Relaxed point defects in Ti4ON3 (Pm-3m)

Each is one defect in a periodic cell, named by the atoms that it adds and removes. Nearby atoms may have rearranged, and its site needn't be the most stable one. Unless it was free, the lattice is the bulk crystal's, which may come from another functional.

One Ti vacancy (N27O9Ti35), relaxed in r2SCAN:
71
Lattice="0 -4.238 -8.476 -8.476 0 4.238 -4.238 8.476 0" pbc="T T T"
N -4.23 -4.233 -6.357
Ti -4.268 -2.12 -6.359
O -2.146 -2.12 -6.353
Ti -2.07 -0.046 -6.358
Ti -4.237 2.042 -6.35
O -6.359 2.134 -6.365
N -4.238 4.174 -6.351
Ti -6.304 4.286 -6.355
N -4.224 -0.041 -6.348
N -8.477 -2.119 -4.307
Ti -2.064 -2.122 -4.294
Ti -10.598 2.12 -4.267
Ti -4.243 4.294 -4.294
Ti -8.48 -4.185 -4.174
Ti -6.412 -2.116 -4.182
N -4.238 -2.119 -4.238
Ti -8.471 -0.056 -4.182
N -10.591 0 -4.235
N -6.357 0.001 -4.241
Ti -4.243 -0.019 -4.236
N -2.119 -0.002 -4.24
N -8.476 2.117 -4.234
Ti -6.357 2.119 -4.238
N -4.238 2.121 -4.242
Ti -2.116 2.118 -4.209
N -10.595 4.24 -4.236
N -6.357 4.237 -4.235
Ti -8.471 4.257 -4.24
N -4.237 6.357 -4.169
O -6.33 -2.118 -2.123
Ti -6.41 -0.048 -2.121
N -4.246 -0.005 -2.119
Ti -2.106 0.012 -2.124
N -8.476 0.064 -2.125
O -10.595 2.119 -2.119
O -6.355 2.104 -2.111
Ti -4.222 2.106 -2.136
O -2.118 2.125 -2.086
Ti -8.477 2.196 -2.126
Ti -6.359 4.231 -2.108
N -4.237 4.239 -2.124
Ti -10.644 4.284 -2.118
N -8.489 4.279 -2.128
Ti -8.446 6.358 -2.117
O -6.318 6.361 -2.142
Ti -4.215 6.362 -2.036
Ti -8.472 -0.053 -0.064
Ti -10.649 6.357 -0.067
N -6.358 0.004 0
Ti -4.238 0 0
N -2.118 -0.004 0
N -8.48 2.114 -0.045
Ti -6.363 2.132 0.023
N -4.224 2.112 -0.008
N -10.599 4.238 -0.003
N -6.357 4.238 0
Ti -4.24 4.224 0.01
Ti -8.474 4.252 -0.01
Ti -6.351 6.344 -0.023
N -8.49 6.364 0.008
N -4.234 6.362 0.045
Ti -2.065 2.119 0.067
Ti -8.499 2.114 2.036
N -8.476 0 2.119
Ti -6.37 -0.012 2.124
O -6.396 2.115 2.142
Ti -10.595 4.238 2.119
N -8.477 4.237 2.124
Ti -6.355 4.244 2.108
O -10.596 6.351 2.086
Ti -8.492 6.37 2.136

One N vacancy (N26O9Ti36), relaxed in r2SCAN:
71
Lattice="0 -4.238 -8.476 -8.476 0 4.238 -4.238 8.476 0" pbc="T T T"
Ti -4.251 -2.12 -6.359
O -2.117 -2.106 -6.352
Ti -6.346 -0.029 -6.351
N -4.238 0 -6.357
Ti -2.13 0.029 -6.363
O -6.359 2.106 -6.361
Ti -4.224 2.12 -6.355
Ti -6.357 4.238 -6.357
N -4.233 4.235 -6.366
N -4.243 -4.235 -6.348
Ti -10.595 2.06 -4.25
Ti -2.123 2.114 -4.261
Ti -4.234 4.239 -4.254
N -8.461 -2.122 -4.243
Ti -6.357 -2.06 -4.226
N -4.253 -2.127 -4.243
Ti -2.14 -2.129 -4.225
N -0.009 -2.117 -4.24
Ti -8.476 0 -4.238
N -6.356 0.016 -4.235
Ti -4.235 -0.009 -4.239
N -2.118 -0.004 -4.24
N -8.49 2.122 -4.233
Ti -6.38 2.128 -4.235
N -4.248 2.117 -4.24
Ti -8.421 4.236 -4.24
N -6.352 4.236 -4.238
Ti -8.461 -2.127 -2.131
O -6.351 -2.129 -2.112
Ti -4.239 -2.12 -2.129
N -8.479 -0.001 -2.116
Ti -6.355 -0.032 -2.128
N -4.229 -0.004 -2.116
Ti -2.099 0.01 -2.115
O -10.586 2.13 -2.134
Ti -8.468 2.127 -2.12
O -6.355 2.103 -2.11
Ti -4.238 2.119 -2.119
O -2.121 2.135 -2.128
Ti -10.597 4.237 -2.064
N -8.493 4.242 -2.128
Ti -6.377 4.228 -2.123
N -4.247 4.242 -2.122
O -6.357 6.357 -2.119
Ti -4.237 6.358 -2.109
Ti -8.471 0.003 0.011
N -6.353 0.003 -0.014
Ti -4.242 -0.001 0.016
N -2.124 0.002 0
Ti -0.055 0.002 0.002
N -8.476 2.119 0
Ti -6.353 2.124 0.023
N -4.228 2.121 0.002
Ti -2.096 2.11 -0.003
N -10.599 4.235 0.014
Ti -8.481 4.235 -0.011
N -6.358 4.242 0.002
Ti -4.241 4.247 0.001
N -2.12 4.222 -0.003
Ti -10.595 6.357 0
N -8.467 6.355 0.002
Ti -6.336 6.367 -0.013
N -4.223 6.365 0.005
N -8.459 -0.004 2.128
Ti -6.355 0.001 2.064
Ti -8.484 2.111 2.12
O -6.366 2.108 2.134
N -8.473 4.239 2.116
Ti -10.597 4.27 2.128
O -10.601 6.367 2.112
Ti -8.491 6.365 2.131
